Relaxed surfaces of ScCuSb (R3m)

Miller indices refer to the conventional cell with roughly a = 4.2 Å, c = 23.5 Å. A slab's termination, or an adsorbate's site, needn't be the most stable one. Unless it was free, the lattice is the bulk crystal's, which may come from another functional.

A (01-15) slab (10 Cu, 10 Sb and 10 Sc atoms), relaxed in r2SCAN with the first 10 atoms held:
30
Lattice="4.2044 0 0 2.1022 9.9024 0 0 0 28.1016" pbc="T T F"
Sb 2.102 0.77 11.664
Cu 2.102 4.966 11.846
Sc 4.204 3.209 12.02
Cu 4.204 0.776 13.204
Sb 2.102 4.159 14.293
Sc 4.204 6.238 14.369
Sb 2.102 8.441 14.541
Cu 4.204 2.734 14.723
Sc 2.102 0.978 14.897
Cu 4.204 8.447 16.082
Cu 4.204 5.212 7.687
Sb 2.102 8.624 8.403
Sb 4.204 2.879 8.702
Sc 2.102 0.671 8.774
Cu 4.204 7.28 8.853
Sc 2.102 5.519 9.262
Cu 2.102 3.007 10.308
Sb 4.204 6.409 11.387
Sc 2.102 8.487 11.391
Sb 4.204 1.892 17.145
Sc 2.102 3.971 17.265
Sb 4.204 6.194 17.358
Cu 2.102 0.471 17.694
Sc 2.102 8.66 17.749
Cu 2.102 6.189 18.889
Sc 4.204 1.902 19.988
Cu 2.102 8.154 20.345
Sb 4.204 9.636 20.266
Sb 2.102 4 20.396
Sc 4.204 6.197 20.398

A (01-15) slab (20 Cu, 20 Sb and 20 Sc atoms), relaxed in r2SCAN with the first 24 atoms held:
60
Lattice="8.4088 0 0 2.1022 9.9024 0 0 0 29.2862" pbc="T T F"
Cu 2.102 4.966 11.846
Cu 6.307 4.966 11.846
Sc 4.204 3.209 12.02
Sc 8.409 3.209 12.02
Cu 4.204 0.776 13.204
Cu 8.409 0.776 13.204
Sb 2.102 4.159 14.293
Sb 6.307 4.159 14.293
Sc 4.204 6.238 14.369
Sc 8.409 6.238 14.369
Sb 2.102 8.441 14.541
Sb 6.307 8.441 14.541
Cu 4.204 2.734 14.723
Cu 8.409 2.734 14.723
Sc 2.102 0.978 14.897
Sc 6.307 0.978 14.897
Cu 4.204 8.447 16.082
Cu 8.409 8.447 16.082
Sb 4.204 1.928 17.17
Sb 8.409 1.928 17.17
Sc 2.102 4.007 17.246
Sc 6.307 4.007 17.246
Sb 4.204 6.209 17.418
Sb 8.409 6.209 17.418
Cu 8.41 5.213 7.752
Sb 2.102 8.621 8.369
Sb 6.309 8.597 8.354
Sb 8.405 2.873 8.714
Sb 4.206 3.115 8.72
Sc 2.145 0.743 8.801
Sc 6.273 0.706 8.812
Cu 8.414 7.274 8.892
Sc 2.187 5.492 9.239
Sc 6.224 5.484 9.239
Cu 4.203 7.631 9.275
Cu 2.101 3.027 10.323
Cu 6.307 3.017 10.322
Sb 4.205 6.379 11.434
Sb 8.409 6.397 11.377
Sc 2.077 8.497 11.401
Sc 6.331 8.498 11.401
Sb 2.104 0.798 11.707
Sb 6.305 0.793 11.705
Cu 2.1 0.485 17.684
Cu 6.309 0.484 17.689
Sc 2.101 8.659 17.735
Sc 6.308 8.665 17.731
Cu 2.093 6.198 18.947
Cu 6.317 6.207 18.947
Sc 4.206 1.795 19.974
Sc 8.406 1.858 20.015
Sb 4.196 9.654 20.267
Sb 8.418 9.672 20.283
Sc 4.205 6.494 20.415
Cu 2.084 8.216 20.358
Cu 6.325 8.234 20.354
Sb 1.982 4.036 20.49
Sb 6.426 4.038 20.483
Sc 8.409 6.389 20.479
Cu 4.206 4.018 21.533

A (0001) slab (8 Cu, 8 Sb and 8 Sc atoms), relaxed in r2SCAN with the first 10 atoms held:
24
Lattice="4.2044 0 0 0 7.2822 0 0 0 30.5499" pbc="T T F"
Cu 0 0 12.723
Cu 2.102 3.641 12.723
Sb 2.102 1.214 13.585
Sb 0 4.855 13.585
Sc 0 2.427 15.275
Sc 2.102 6.069 15.275
Sb 0 0 17.121
Sb 2.102 3.641 17.121
Cu 0 2.427 18.07
Cu 2.102 6.069 18.07
Sc 0 7.142 7.811
Sb 2.102 1.232 9.24
Sb 0 4.807 9.258
Cu 2.102 3.641 10.201
Cu 0 7.269 10.325
Sc 0 2.459 11.401
Sc 2.102 6.041 11.413
Sc 2.102 1.255 19.248
Sc 0 4.805 19.297
Cu 2.102 6.094 20.519
Cu 0 2.377 20.597
Sb 2.102 3.724 21.483
Sb 0 7.172 21.511
Sc 2.102 1.317 22.615

A (10-17) slab (10 Cu, 10 Sb and 10 Sc atoms), relaxed in r2SCAN with the first 8 atoms held:
30
Lattice="4.2044 0 0 -2.1022 11.5504 0 0 0 26.2233" pbc="T T F"
Cu 2.102 3.492 11.373
Sb 2.102 5.862 12.383
Sc 2.102 8.792 12.785
Sb 0 0.277 13.072
Sc 0 3.517 13.138
Cu 2.102 1.813 13.196
Cu 0 6.17 13.84
Sb 0 8.54 14.85
Sb 2.102 0.48 7.373
Sb 2.102 6.395 7.976
Sc 2.102 3.345 8.054
Cu 0 7.839 8.302
Sc 2.102 9.802 8.279
Cu 0 0.825 8.886
Sb 0 3.148 9.952
Sc 0 6.092 10.296
Sb 0 9.153 10.541
Sc 2.102 0.806 10.628
Cu 2.102 10.679 10.752
Sc 0 11.421 15.25
Sb 2.102 2.979 15.562
Sc 2.102 6.227 15.602
Cu 0 4.536 15.684
Cu 2.102 9.021 16.232
Cu 2.102 1.213 17.688
Sb 2.102 11.226 17.67
Sc 0 2.836 17.803
Sc 0 8.959 17.865
Cu 2.102 7.229 17.96
Sb 0 5.773 18.116

A (01-12) slab (20 Cu, 20 Sb and 20 Sc atoms), relaxed in r2SCAN with the first 32 atoms held:
60
Lattice="8.1928 0 0 0 8.4088 0 0 0 32.2882" pbc="T T F"
Sc 2.584 2.102 12.063
Sc 2.584 6.307 12.063
Sb 0.61 0 12.722
Sb 0.61 4.204 12.722
Cu 5.253 2.102 12.891
Cu 5.253 6.307 12.891
Cu 7.62 2.102 13.626
Cu 7.62 6.307 13.626
Sc 6.037 0 14.405
Sc 6.037 4.204 14.405
Sb 3.627 2.102 14.929
Sb 3.627 6.307 14.929
Sc 1.505 0 15.541
Sc 1.505 4.204 15.541
Sb 7.724 2.102 16.2
Sb 7.724 6.307 16.2
Cu 4.174 0 16.369
Cu 4.174 4.204 16.369
Cu 6.541 0 17.103
Cu 6.541 4.204 17.103
Sc 4.958 2.102 17.883
Sc 4.958 6.307 17.883
Sb 2.549 0 18.406
Sb 2.549 4.204 18.406
Sc 0.426 2.102 19.019
Sc 0.426 6.307 19.019
Sb 6.646 0 19.677
Sb 6.646 4.204 19.677
Cu 3.096 2.102 19.847
Cu 3.096 6.307 19.847
Cu 5.463 2.102 20.581
Cu 5.463 6.307 20.581
Sc 7.905 0.001 7.753
Sb 5.787 2.032 7.958
Sb 5.788 6.377 7.958
Sc 3.714 0 8.833
Sc 3.802 4.205 8.776
Sb 1.686 2.087 9.101
Sb 1.686 6.322 9.101
Cu 6.489 4.204 9.258
Cu 6.289 0 9.618
Cu 0.633 4.205 10.086
Cu 0.571 0 10.205
Sc 7.155 2.167 10.881
Sc 7.155 6.243 10.882
Sb 4.755 4.204 11.475
Sb 4.678 0 11.576
Sc 3.907 4.207 21.33
Sc 3.907 8.406 21.33
Sb 1.434 2.102 21.925
Sb 1.453 6.306 21.876
Sc 7.539 4.262 22.371
Sc 7.54 8.35 22.37
Sb 5.713 6.306 23.229
Sb 5.753 2.102 23.31
Cu 2.101 4.288 23.3
Cu 2.101 8.325 23.298
Cu 4.443 4.25 23.91
Cu 4.442 8.363 23.91
Sc 2.98 2.102 24.411
